Relaxed crystal structures

K2Li3AuO4 (C2/m), relaxed in r2SCAN:
{"group": "C2/m", "cell": {"a": 4.841, "b": 10.173, "c": 5.62, "beta": 111.9}, "sites": [["K", "4g", 0, 0.3402, 0], ["Li", "2a", 0, 0, 0], ["Li", "4h", 0, 0.2764, 0.5], ["Au", "2c", 0, 0, 0.5], ["O", "8j", 0.1113, 0.1382, 0.2939]]}

Li2Yb8O9 (R-3m), relaxed in r2SCAN:
{"group": "R-3m", "cell": {"a": 3.364, "c": 74.309}, "sites": [["Yb", "6c", 0, 0, 0.3519], ["Yb", "6c", 0, 0, 0.0557], ["Yb", "6c", 0, 0, 0.7594], ["Yb", "6c", 0, 0, 0.4632], ["Li", "6c", 0, 0, 0.1582], ["O", "3a", 0, 0, 0], ["O", "6c", 0, 0, 0.7038], ["O", "6c", 0, 0, 0.4076], ["O", "6c", 0, 0, 0.1116], ["O", "6c", 0, 0, 0.8156]]}

LiBiO2 (Ibam), relaxed in r2SCAN:
{"group": "Ibam", "cell": {"a": 18.881, "b": 5.318, "c": 4.676}, "sites": [["Li", "4a", 0, 0, 0.25], ["Li", "4b", 0.5, 0, 0.25], ["Bi", "8j", 0.1543, 0.26, 0], ["O", "8j", 0.0464, 0.247, 0], ["O", "8j", 0.1595, 0.6549, 0]]}

LiWO2 (P-1), relaxed in r2SCAN:
{"group": "P-1", "cell": {"a": 5.649, "b": 5.757, "c": 5.533, "alpha": 74.5, "beta": 74.88, "gamma": 60.15}, "sites": [["W", "2i", 0.246, 0.288, 0.0071], ["W", "2i", 0.7177, 0.2757, 0.0017], ["Li", "1b", 0, 0, 0.5], ["Li", "1f", 0.5, 0, 0.5], ["Li", "1g", 0, 0.5, 0.5], ["Li", "1h", 0.5, 0.5, 0.5], ["O", "2i", 0.3671, 0.3795, 0.2872], ["O", "2i", 0.8738, 0.3549, 0.2678], ["O", "2i", 0.3732, 0.89, 0.2403], ["O", "2i", 0.8783, 0.8767, 0.2133]]}

Li2Yb8O9 (P-31m), relaxed in r2SCAN:
{"group": "P-31m", "cell": {"a": 5.769, "c": 8.516}, "sites": [["Yb", "2c", "1/3", "2/3", 0], ["Yb", "6k", 0.6612, 0, 0.3374], ["Li", "2e", 0, 0, 0.1207], ["O", "6k", 0.3268, 0, 0.1706], ["O", "1b", 0, 0, 0.5], ["O", "2d", "1/3", "2/3", 0.5]]}

YbO (P63/mmc), no spin, relaxed in r2SCAN:
{"group": "P6_3/mmc", "cell": {"a": 3.319, "c": 5.883}, "sites": [["Yb", "2a", 0, 0, 0], ["O", "2c", "1/3", "2/3", 0.25]]}
